Relaxed surfaces of Ag2Sc5Ir4Na (P4/nmm)

Miller indices refer to the conventional cell with roughly a = 3.2 Å, c = 42.9 Å. A slab's termination, or an adsorbate's site, needn't be the most stable one. Unless it was free, the lattice is the bulk crystal's, which may come from another functional.

A (001) slab (4 Ag, 8 Ir, 2 Na and 10 Sc atoms), relaxed in r2SCAN:
24
Lattice="3.1755 0 0 0 3.1755 0 0 0 55.1287" pbc="T T F"
Na 2.382 2.382 7.351
Ag 0.794 0.794 9.479
Sc 2.382 2.382 11.479
Ir 0.794 0.794 13.081
Sc 2.382 2.382 14.781
Ir 0.794 0.794 16.416
Sc 2.382 2.382 18.069
Ir 0.794 0.794 19.717
Sc 2.382 2.382 21.357
Ir 0.794 0.794 23.055
Sc 2.382 2.382 24.661
Ag 0.794 0.794 26.69
Ag 2.382 2.382 28.439
Sc 0.794 0.794 30.468
Ir 2.382 2.382 32.074
Sc 0.794 0.794 33.772
Ir 2.382 2.382 35.411
Sc 0.794 0.794 37.06
Ir 2.382 2.382 38.712
Sc 0.794 0.794 40.347
Ir 2.382 2.382 42.047
Sc 0.794 0.794 43.65
Ag 2.382 2.382 45.649
Na 0.794 0.794 47.778

A (110) slab (20 Ag, 40 Ir, 10 Na and 50 Sc atoms), relaxed in r2SCAN with the first 24 atoms held:
120
Lattice="4.4908 0 0 0 43.336 0 0 0 23.8816" pbc="T T F"
Ag 0 0.873 11.941
Sc 2.245 2.899 11.941
Ir 0 4.502 11.941
Sc 2.245 6.199 11.941
Ir 0 7.835 11.941
Sc 2.245 9.477 11.941
Ir 0 11.128 11.941
Sc 2.245 12.75 11.941
Ir 0 14.446 11.941
Sc 2.245 16.044 11.941
Ag 0 17.977 11.941
Na 2.245 20.114 11.941
Na 0 23.222 11.941
Ag 2.245 25.359 11.941
Sc 0 27.292 11.941
Ir 2.245 28.89 11.941
Sc 0 30.586 11.941
Ir 2.245 32.208 11.941
Sc 0 33.859 11.941
Ir 2.245 35.501 11.941
Sc 0 37.137 11.941
Ir 2.245 38.834 11.941
Sc 0 40.437 11.941
Ag 2.245 42.463 11.941
Na 2.245 19.648 6.694
Na 0 23.688 6.694
Sc 2.245 6.215 7.323
Sc 2.245 9.422 7.321
Sc 2.245 12.613 7.301
Sc 2.245 15.693 7.275
Sc 0 27.643 7.275
Sc 0 30.723 7.301
Sc 0 33.914 7.321
Sc 0 37.121 7.323
Sc 2.245 3.083 7.354
Sc 0 40.253 7.354
Ag 0 17.642 7.479
Ag 2.245 25.694 7.479
Ag 0 0.954 7.617
Ir 0 4.544 7.602
Ir 0 7.82 7.572
Ir 0 11.042 7.564
Ir 0 14.288 7.572
Ir 2.245 29.048 7.572
Ir 2.245 32.294 7.564
Ir 2.245 35.516 7.572
Ir 2.245 38.792 7.602
Ag 2.245 42.382 7.617
Na 0 20.044 9.369
Na 2.245 23.292 9.369
Ag 2.245 17.829 9.482
Ag 0 25.507 9.482
Ag 2.245 0.95 9.666
Sc 0 2.98 9.682
Ir 2.245 4.528 9.701
Sc 0 6.22 9.673
Ir 2.245 7.826 9.688
Sc 0 9.452 9.668
Ir 2.245 11.082 9.684
Sc 0 12.673 9.664
Ir 2.245 14.362 9.693
Sc 0 15.881 9.66
Sc 2.245 27.455 9.66
Ir 0 28.974 9.693
Sc 2.245 30.663 9.664
Ir 0 32.254 9.684
Sc 2.245 33.884 9.668
Ir 0 35.51 9.688
Sc 2.245 37.116 9.673
Ir 0 38.808 9.701
Sc 2.245 40.356 9.682
Ag 0 42.387 9.666
Ag 2.245 0.95 14.216
Sc 0 2.98 14.2
Ir 2.245 4.528 14.18
Sc 0 6.22 14.209
Ir 2.245 7.826 14.194
Sc 0 9.452 14.214
Ir 2.245 11.082 14.197
Sc 0 12.673 14.217
Ir 2.245 14.362 14.188
Sc 0 15.881 14.222
Sc 2.245 27.455 14.222
Ir 0 28.974 14.188
Sc 2.245 30.663 14.217
Ir 0 32.254 14.197
Sc 2.245 33.884 14.214
Ir 0 35.51 14.194
Sc 2.245 37.116 14.209
Ir 0 38.808 14.18
Sc 2.245 40.356 14.2
Ag 0 42.387 14.216
Ag 2.245 17.829 14.399
Ag 0 25.507 14.399
Na 0 20.044 14.513
Na 2.245 23.292 14.513
Ag 0 0.954 16.265
Ir 0 4.544 16.28
Ir 0 7.82 16.309
Ir 0 11.042 16.317
Ir 0 14.288 16.31
Ir 2.245 29.048 16.31
Ir 2.245 32.294 16.317
Ir 2.245 35.516 16.309
Ir 2.245 38.792 16.28
Ag 2.245 42.382 16.265
Ag 0 17.642 16.403
Ag 2.245 25.694 16.403
Sc 2.245 3.083 16.527
Sc 0 40.253 16.527
Sc 2.245 6.215 16.558
Sc 2.245 9.422 16.561
Sc 2.245 12.613 16.581
Sc 2.245 15.693 16.607
Sc 0 27.643 16.607
Sc 0 30.723 16.581
Sc 0 33.914 16.561
Sc 0 37.121 16.558
Na 2.245 19.648 17.188
Na 0 23.688 17.188

A (111) slab (20 Ag, 40 Ir, 10 Na and 50 Sc atoms), relaxed in r2SCAN with the first 44 atoms held:
120
Lattice="4.4908 0 0 2.2454 43.3942 0 0 0 25.9512" pbc="T T F"
Ir 4.491 4.205 10.966
Sc 2.245 5.9 11.054
Ir 4.491 7.534 11.139
Sc 2.245 9.174 11.224
Ir 4.491 10.823 11.309
Sc 2.245 12.443 11.393
Ir 4.491 14.136 11.481
Sc 2.245 15.732 11.563
Ag 4.491 17.663 11.663
Na 2.245 19.797 11.774
Na 4.491 22.9 11.935
Ag 2.245 25.034 12.045
Sc 4.491 26.965 12.145
Ir 2.245 28.561 12.228
Sc 4.491 30.254 12.316
Ir 2.245 31.874 12.4
Sc 4.491 33.523 12.485
Ir 2.245 35.163 12.57
Sc 4.491 36.797 12.655
Ir 2.245 38.492 12.743
Sc 4.491 40.092 12.826
Ag 2.245 42.115 12.93
Ag 2.245 0.465 13.021
Sc 4.491 2.489 13.126
Ir 2.245 4.089 13.209
Sc 4.491 5.784 13.296
Ir 2.245 7.418 13.381
Sc 4.491 9.058 13.466
Ir 2.245 10.707 13.551
Sc 4.491 12.326 13.635
Ir 2.245 14.02 13.723
Sc 4.491 15.616 13.806
Ag 2.245 17.546 13.906
Na 4.491 19.681 14.016
Na 2.245 22.784 14.177
Ag 4.491 24.918 14.288
Sc 2.245 26.848 14.388
Ir 4.491 28.445 14.471
Sc 2.245 30.138 14.558
Ir 4.491 31.758 14.642
Sc 2.245 33.407 14.728
Ir 4.491 35.047 14.813
Sc 2.245 36.681 14.897
Ir 4.491 38.375 14.985
Na 4.491 23.823 6.666
Sc 4.491 27.576 7.502
Ag 2.245 25.638 7.602
Sc 4.491 30.645 7.687
Ir 2.245 28.96 7.869
Sc 4.491 33.825 7.873
Ir 2.245 32.196 8.032
Sc 4.491 37.025 8.042
Ir 2.245 35.409 8.208
Sc 4.491 40.148 8.235
Ir 2.245 38.677 8.407
Sc 4.491 2.921 8.543
Ag 2.245 42.254 8.602
Ag 2.245 0.763 8.694
Sc 4.491 6.059 8.706
Ir 2.245 4.364 8.884
Sc 4.491 9.287 8.884
Sc 4.491 12.513 9.038
Na 4.491 19.718 8.954
Ir 2.245 7.649 9.054
Ir 2.245 10.903 9.22
Sc 4.491 15.63 9.201
Ir 2.245 14.197 9.415
Na 2.245 23.125 9.365
Ag 2.245 17.641 9.558
Ag 4.491 25.325 9.591
Sc 2.245 27.271 9.879
Ir 4.491 28.778 9.986
Sc 2.245 30.46 10.047
Ir 4.491 32.044 10.15
Sc 2.245 33.672 10.217
Ir 4.491 35.293 10.322
Sc 2.245 36.896 10.39
Ir 4.491 38.585 10.506
Sc 2.245 40.129 10.566
Ag 4.491 0.66 10.746
Ag 4.491 42.156 10.655
Sc 2.245 2.673 10.867
Sc 2.245 39.908 15.084
Ag 4.491 41.921 15.205
Ag 4.491 0.425 15.297
Sc 2.245 2.452 15.385
Ir 4.491 3.996 15.446
Sc 2.245 5.685 15.562
Ir 4.491 7.288 15.63
Sc 2.245 8.909 15.734
Ir 4.491 10.537 15.802
Sc 2.245 12.12 15.904
Ir 4.491 13.803 15.965
Sc 2.245 15.31 16.072
Ag 4.491 17.256 16.361
Ag 2.245 24.94 16.393
Ir 2.245 28.384 16.536
Na 2.245 19.456 16.586
Ir 2.245 31.678 16.731
Sc 4.491 26.951 16.751
Sc 4.491 30.068 16.913
Ir 2.245 34.932 16.897
Na 4.491 22.863 16.997
Sc 4.491 33.294 17.067
Ir 2.245 38.217 17.067
Sc 4.491 36.522 17.245
Ag 2.245 0.327 17.349
Ag 2.245 41.818 17.258
Sc 4.491 39.66 17.409
Ir 2.245 3.904 17.544
Sc 4.491 2.433 17.716
Ir 2.245 7.172 17.743
Sc 4.491 5.556 17.909
Ir 2.245 10.385 17.919
Sc 4.491 8.756 18.079
Ir 2.245 13.621 18.082
Sc 4.491 11.936 18.265
Ag 2.245 16.943 18.35
Sc 4.491 15.005 18.449
Na 4.491 18.758 19.285

A (112) slab (20 Ag, 40 Ir, 10 Na and 50 Sc atoms), relaxed in r2SCAN with the first 44 atoms held:
120
Lattice="4.4908 0 0 0 43.5681 0 0 0 25.8872" pbc="T T F"
Sc 0 12.335 10.908
Ir 2.245 35.196 11.019
Ir 2.245 14.021 11.082
Sc 0 15.612 11.247
Sc 0 36.824 11.188
Ag 2.245 17.534 11.446
Ir 2.245 38.512 11.363
Sc 0 40.106 11.528
Na 0 19.66 11.667
Ag 2.245 42.121 11.737
Ag 0 0.29 11.917
Na 2.245 22.751 11.987
Sc 2.245 2.305 12.126
Ag 0 24.877 12.207
Ir 0 3.899 12.291
Sc 2.245 26.799 12.407
Sc 2.245 5.587 12.466
Ir 0 7.214 12.634
Ir 0 28.389 12.571
Sc 2.245 30.076 12.746
Sc 2.245 8.848 12.804
Ir 0 31.689 12.913
Ir 0 10.49 12.974
Sc 2.245 12.104 13.141
Sc 2.245 33.331 13.083
Ir 0 13.79 13.316
Ir 0 34.965 13.253
Sc 2.245 36.592 13.421
Sc 2.245 15.38 13.481
Ir 0 38.28 13.596
Ag 0 17.303 13.68
Sc 2.245 39.874 13.761
Na 2.245 19.429 13.9
Ag 0 41.889 13.97
Ag 2.245 0.059 14.15
Na 0 22.519 14.22
Sc 0 2.074 14.359
Ag 2.245 24.645 14.441
Ir 2.245 3.668 14.524
Sc 0 26.568 14.64
Sc 0 5.356 14.699
Ir 2.245 28.158 14.805
Ir 2.245 6.983 14.868
Sc 0 29.844 14.98
Na 2.245 23.944 6.774
Sc 2.245 3.031 7.613
Ag 0 0.88 7.748
Ag 0 25.714 7.796
Sc 2.245 27.658 7.799
Sc 2.245 6.146 7.883
Ir 0 4.448 8
Sc 2.245 30.716 8.144
Sc 2.245 9.346 8.219
Ir 0 29.02 8.239
Ir 0 7.709 8.301
Sc 2.245 33.887 8.498
Ir 0 10.933 8.645
Sc 2.245 12.544 8.557
Ir 0 32.247 8.569
Na 2.245 19.721 8.847
Sc 2.245 15.639 8.882
Ir 0 35.456 8.925
Sc 2.245 37.084 8.856
Ir 0 14.196 9.022
Sc 2.245 40.221 9.199
Ag 0 17.625 9.345
Ir 0 38.731 9.309
Na 0 23.115 9.441
Ag 2.245 0.504 9.547
Ag 0 42.256 9.569
Ag 2.245 25.302 9.768
Sc 0 2.636 9.896
Ir 2.245 4.18 10.078
Sc 0 5.875 10.219
Sc 0 27.226 10.158
Ir 2.245 28.725 10.343
Ir 2.245 7.47 10.397
Sc 0 9.101 10.548
Sc 0 30.403 10.491
Ir 2.245 10.724 10.736
Ir 2.245 31.977 10.675
Sc 0 33.6 10.828
Sc 0 8.58 15.059
Ir 2.245 10.203 15.212
Ir 2.245 31.456 15.151
Sc 0 33.079 15.339
Sc 0 11.777 15.396
Ir 2.245 13.455 15.544
Ir 2.245 34.709 15.49
Sc 0 14.954 15.729
Sc 0 36.304 15.668
Ir 2.245 38 15.81
Sc 0 39.544 15.991
Ag 2.245 16.877 16.12
Ag 2.245 41.676 16.34
Ag 0 43.492 16.318
Na 0 19.064 16.446
Ag 0 24.554 16.542
Ir 0 3.448 16.578
Sc 2.245 1.958 16.688
Ir 0 27.983 16.866
Sc 2.245 5.096 17.031
Ir 0 6.723 16.962
Na 2.245 22.458 17.041
Sc 2.245 26.54 17.005
Ir 0 31.246 17.242
Ir 0 9.932 17.318
Sc 2.245 29.636 17.331
Sc 2.245 8.293 17.39
Ir 0 13.159 17.648
Ir 0 34.471 17.586
Sc 2.245 11.463 17.743
Sc 2.245 32.833 17.668
Ir 0 37.731 17.887
Sc 2.245 36.034 18.004
Sc 2.245 14.522 18.088
Ag 0 16.465 18.091
Ag 0 41.299 18.139
Sc 2.245 39.148 18.274
Na 2.245 18.236 19.113

A (112) slab (20 Ag, 40 Ir, 10 Na and 50 Sc atoms), relaxed in r2SCAN with the first 52 atoms held:
120
Lattice="4.4908 0 0 0 43.5681 0 0 0 27.9804" pbc="T T F"
Na 2.245 19.429 11.597
Ag 0 41.889 11.667
Ag 2.245 0.059 11.847
Na 0 22.519 11.917
Sc 0 2.074 12.056
Ag 2.245 24.645 12.137
Ir 2.245 3.668 12.221
Sc 0 26.568 12.336
Sc 0 5.356 12.396
Ir 2.245 28.158 12.501
Ir 2.245 6.983 12.564
Sc 0 8.617 12.734
Sc 0 29.844 12.676
Ir 2.245 31.458 12.843
Ir 2.245 10.259 12.904
Sc 0 33.1 13.013
Sc 0 11.872 13.071
Ir 2.245 13.559 13.246
Ir 2.245 34.734 13.183
Sc 0 15.149 13.411
Sc 0 36.361 13.351
Ir 2.245 38.049 13.526
Ag 2.245 17.071 13.61
Sc 0 39.643 13.691
Na 0 19.197 13.83
Ag 2.245 41.658 13.9
Ag 0 43.395 14.08
Na 2.245 22.288 14.15
Sc 2.245 1.842 14.289
Ag 0 24.414 14.371
Ir 0 3.436 14.454
Sc 2.245 5.124 14.629
Sc 2.245 26.336 14.57
Ir 0 27.927 14.735
Ir 0 6.752 14.798
Sc 2.245 29.613 14.909
Sc 2.245 8.385 14.967
Ir 0 10.027 15.137
Ir 0 31.226 15.077
Sc 2.245 32.868 15.247
Sc 2.245 11.641 15.304
Ir 0 34.502 15.416
Ir 0 13.327 15.479
Sc 2.245 14.917 15.644
Sc 2.245 36.129 15.585
Ag 0 16.84 15.843
Ir 0 37.817 15.76
Sc 2.245 39.411 15.925
Na 2.245 18.966 16.063
Ag 0 41.427 16.134
Ag 2.245 43.164 16.314
Na 0 22.057 16.384
Na 0 23.962 6.485
Ag 2.245 25.552 7.668
Sc 0 27.447 7.717
Sc 0 30.49 8.073
Ir 2.245 28.799 8.165
Sc 0 33.652 8.424
Ir 2.245 32.014 8.496
Ir 2.245 35.214 8.838
Sc 0 36.839 8.76
Sc 0 39.951 9.122
Ir 2.245 38.473 9.212
Na 2.245 23.017 9.341
Ag 2.245 42.014 9.568
Ag 0 0.342 9.743
Ag 0 25.102 9.664
Sc 2.245 2.481 9.755
Sc 2.245 5.618 10.067
Sc 2.245 27.001 10.085
Ir 0 3.897 10.17
Ir 0 28.497 10.273
Sc 2.245 8.844 10.403
Sc 2.245 30.175 10.422
Ir 0 7.199 10.487
Ir 0 31.75 10.606
Sc 2.245 12.061 10.722
Ir 0 10.445 10.82
Sc 2.245 33.372 10.756
Ir 0 34.985 10.945
Sc 2.245 15.166 11.045
Sc 2.245 36.584 11.095
Ir 0 13.727 11.183
Ir 0 38.263 11.3
Sc 2.245 39.808 11.445
Ag 0 17.17 11.527
Sc 0 1.677 16.535
Ag 2.245 24.315 16.453
Ir 2.245 3.222 16.68
Ir 2.245 27.758 16.797
Sc 0 4.901 16.885
Sc 0 26.319 16.935
Ir 2.245 6.501 17.036
Sc 0 8.113 17.224
Ir 2.245 31.04 17.161
Sc 0 29.424 17.258
Ir 2.245 9.735 17.375
Ir 2.245 34.286 17.494
Sc 0 11.31 17.559
Sc 0 32.642 17.578
Ir 2.245 12.988 17.707
Ir 2.245 37.588 17.81
Sc 0 14.484 17.895
Sc 0 35.867 17.913
Sc 0 39.004 18.226
Ag 2.245 41.143 18.237
Ag 2.245 16.383 18.316
Ag 0 43.039 18.412
Na 0 18.468 18.64
Ir 0 3.012 18.769
Sc 2.245 1.534 18.859
Ir 0 6.271 19.142
Sc 2.245 4.646 19.22
Ir 0 9.471 19.485
Sc 2.245 7.833 19.556
Ir 0 12.686 19.815
Sc 2.245 10.995 19.908
Sc 2.245 14.038 20.264
Ag 0 15.933 20.312
Na 2.245 17.523 21.495

A (113) slab (20 Ag, 40 Ir, 10 Na and 50 Sc atoms), relaxed in r2SCAN with the first 72 atoms held:
120
Lattice="4.4908 0 0 2.2454 43.8565 0 0 0 29.9541" pbc="T T F"
Ir 2.245 6.535 11.743
Sc 2.245 36.179 11.806
Na 4.491 22.084 11.888
Sc 4.491 8.158 11.995
Ir 4.491 37.856 12.067
Ir 2.245 9.789 12.249
Ag 2.245 24.196 12.216
Sc 2.245 39.44 12.313
Sc 4.491 11.392 12.498
Sc 4.491 26.106 12.513
Ag 4.491 41.442 12.624
Ir 2.245 13.067 12.758
Ir 2.245 27.685 12.758
Ag 2.245 43.167 12.892
Sc 4.491 14.647 13.004
Sc 4.491 29.361 13.019
Sc 2.245 1.313 13.204
Ag 2.245 16.557 13.301
Ir 2.245 30.963 13.268
Ir 4.491 2.896 13.45
Sc 4.491 32.595 13.521
Na 4.491 18.669 13.629
Sc 2.245 4.573 13.71
Ir 2.245 34.218 13.774
Ir 4.491 6.19 13.962
Sc 4.491 35.834 14.025
Na 2.245 21.739 14.106
Sc 2.245 7.813 14.214
Ir 2.245 37.511 14.286
Ag 4.491 23.851 14.435
Ir 4.491 9.444 14.468
Sc 4.491 39.095 14.532
Sc 2.245 11.047 14.717
Sc 2.245 25.761 14.731
Ag 2.245 41.097 14.843
Ir 4.491 12.722 14.977
Ir 4.491 27.341 14.977
Ag 4.491 42.822 15.111
Sc 2.245 14.302 15.223
Sc 2.245 29.016 15.237
Sc 4.491 0.968 15.422
Ag 4.491 16.212 15.519
Ir 4.491 30.619 15.487
Ir 2.245 2.552 15.669
Sc 2.245 32.25 15.74
Na 2.245 18.324 15.848
Sc 4.491 4.229 15.929
Ir 4.491 33.873 15.992
Ir 2.245 5.845 16.18
Sc 2.245 35.489 16.244
Na 4.491 21.394 16.325
Sc 4.491 7.468 16.433
Ir 4.491 37.166 16.504
Ir 2.245 9.099 16.686
Ag 2.245 23.506 16.653
Sc 2.245 38.75 16.75
Sc 4.491 10.702 16.935
Sc 4.491 25.416 16.95
Ag 4.491 40.752 17.062
Ir 2.245 12.377 17.196
Ir 2.245 26.996 17.196
Ag 2.245 42.478 17.33
Sc 4.491 13.957 17.441
Sc 4.491 28.671 17.456
Sc 2.245 0.623 17.641
Ag 2.245 15.867 17.738
Ir 2.245 30.274 17.705
Ir 4.491 2.207 17.887
Sc 4.491 31.905 17.959
Sc 2.245 3.884 18.148
Na 4.491 17.979 18.067
Ir 2.245 33.528 18.211
Na 4.491 23.888 6.453
Ag 2.245 25.386 7.752
Sc 4.491 27.245 7.929
Ir 2.245 28.561 8.454
Sc 4.491 30.258 8.454
Ir 2.245 31.753 8.956
Sc 4.491 33.396 8.971
Na 2.245 22.813 9.294
Ir 2.245 34.934 9.473
Sc 4.491 36.56 9.483
Ag 4.491 24.806 9.748
Ir 2.245 38.175 10.024
Sc 4.491 39.655 9.989
Sc 2.245 26.665 10.274
Ag 2.245 41.699 10.517
Ir 4.491 28.142 10.55
Sc 2.245 29.813 10.78
Ag 4.491 43.563 10.806
Sc 4.491 1.851 10.926
Ir 4.491 31.374 11.05
Sc 2.245 32.99 11.28
Ir 2.245 3.25 11.413
Sc 4.491 4.974 11.37
Ir 4.491 34.588 11.558
Ir 4.491 5.475 18.396
Ir 2.245 36.813 18.541
Sc 4.491 35.089 18.584
Sc 2.245 7.073 18.674
Ir 4.491 8.689 18.904
Sc 4.491 38.212 19.028
Ag 2.245 40.356 19.148
Sc 2.245 10.25 19.174
Ir 4.491 11.921 19.404
Ag 4.491 42.22 19.437
Sc 2.245 13.398 19.68
Ir 2.245 1.888 19.93
Sc 4.491 0.408 19.965
Ag 4.491 15.257 20.206
Sc 4.491 3.503 20.471
Ir 2.245 5.128 20.481
Na 2.245 17.249 20.66
Sc 4.491 6.667 20.983
Ir 2.245 8.31 20.998
Sc 4.491 9.805 21.5
Ir 2.245 11.501 21.5
Sc 4.491 12.818 22.025
Ag 2.245 14.676 22.202
Na 4.491 16.175 23.501
